Relaxed surfaces of AlPd2 (I4/mmm)

Miller indices refer to the conventional cell with roughly a = 2.9 Å, c = 9.9 Å. A slab's termination, or an adsorbate's site, needn't be the most stable one. Unless it was free, the lattice is the bulk crystal's, which may come from another functional.

A (001) slab (3 Al and 6 Pd atoms), relaxed in r2SCAN:
9
Lattice="2.9316 0 0 0 2.9316 0 0 0 27.2988" pbc="T T F"
Pd 0 0 7.124
Al 1.466 1.466 8.596
Pd 0 0 10.151
Pd 1.466 1.466 12.141
Al 0 0 13.649
Pd 1.466 1.466 15.157
Pd 0 0 17.148
Al 1.466 1.466 18.703
Pd 0 0 20.174

A (103) slab (7 Al and 14 Pd atoms), relaxed in r2SCAN:
21
Lattice="2.9316 0 0 -1.4658 6.6633 0 0 0 27.7138" pbc="T T F"
Pd 0.001 0.743 7.335
Al 1.467 2.868 7.25
Pd 0.001 4.887 7.251
Al 1.467 0.87 9.408
Pd 0.002 2.973 9.375
Pd 1.466 5.445 9.583
Pd 0.001 1.035 11.514
Al 0 5.616 11.672
Pd 1.465 3.508 11.778
Pd 1.466 5.755 13.763
Al 0 3.653 13.857
Pd 1.466 1.551 13.95
Pd 1.467 3.798 15.936
Al 0 1.69 16.042
Pd -0.001 6.271 16.2
Pd 1.465 1.861 18.131
Pd -0.002 4.333 18.339
Al 1.465 6.436 18.306
Pd -0.001 6.564 20.379
Pd -0.001 2.42 20.463
Al 1.464 4.438 20.464

A (110) slab (8 Al and 16 Pd atoms), relaxed in r2SCAN:
24
Lattice="4.1459 0 0 -2.0729 5.0062 0 0 0 28.7906" pbc="T T F"
Al 0 0 7.098
Pd 2.073 1.473 7.227
Pd 0 3.533 7.227
Al 2.073 0 9.206
Pd 0 1.519 9.229
Pd 2.073 3.487 9.229
Al 0 0 11.284
Pd 2.073 1.493 11.293
Pd 0 3.514 11.293
Al 2.073 0 13.369
Pd 0 1.508 13.357
Pd 2.073 3.498 13.357
Al 0 0 15.422
Pd 2.073 1.508 15.434
Pd 0 3.498 15.434
Al 2.073 0 17.507
Pd 0 1.493 17.498
Pd 2.073 3.514 17.498
Al 0 0 19.585
Pd 2.073 1.519 19.562
Pd 0 3.487 19.562
Pd 0 1.473 21.563
Pd 2.073 3.533 21.563
Al 2.073 0 21.692

A (107) slab (10 Al and 20 Pd atoms), relaxed in r2SCAN:
30
Lattice="2.9316 0 0 -1.4658 11.4167 0 0 0 27.2659" pbc="T T F"
Pd 0 1.605 7.245
Al 1.466 3.541 7.932
Pd 1.466 10.316 8.417
Pd 0 5.394 8.624
Al 1.466 0.838 9.166
Pd 1.466 7.638 9.613
Pd 0 2.815 9.943
Al 0 9.624 10.362
Pd 1.466 5.046 10.992
Pd 0 0.193 11.185
Al 0 7.041 11.619
Pd 1.466 2.38 12.319
Pd 1.466 9.012 12.395
Al 0 4.394 12.965
Pd 1.466 6.396 13.631
Pd 0 11.167 13.635
Al 0 1.752 14.301
Pd 1.466 3.766 14.947
Pd 0 8.551 14.871
Al 1.466 10.521 15.646
Pd 0 5.953 16.081
Pd 1.466 1.1 16.274
Al 1.466 7.939 16.904
Pd 0 3.331 17.323
Pd 0 9.925 17.653
Al 1.466 5.308 18.1
Pd 0 0.753 18.642
Pd 0 7.247 18.849
Al 1.466 2.605 19.334
Pd 0 4.541 20.021
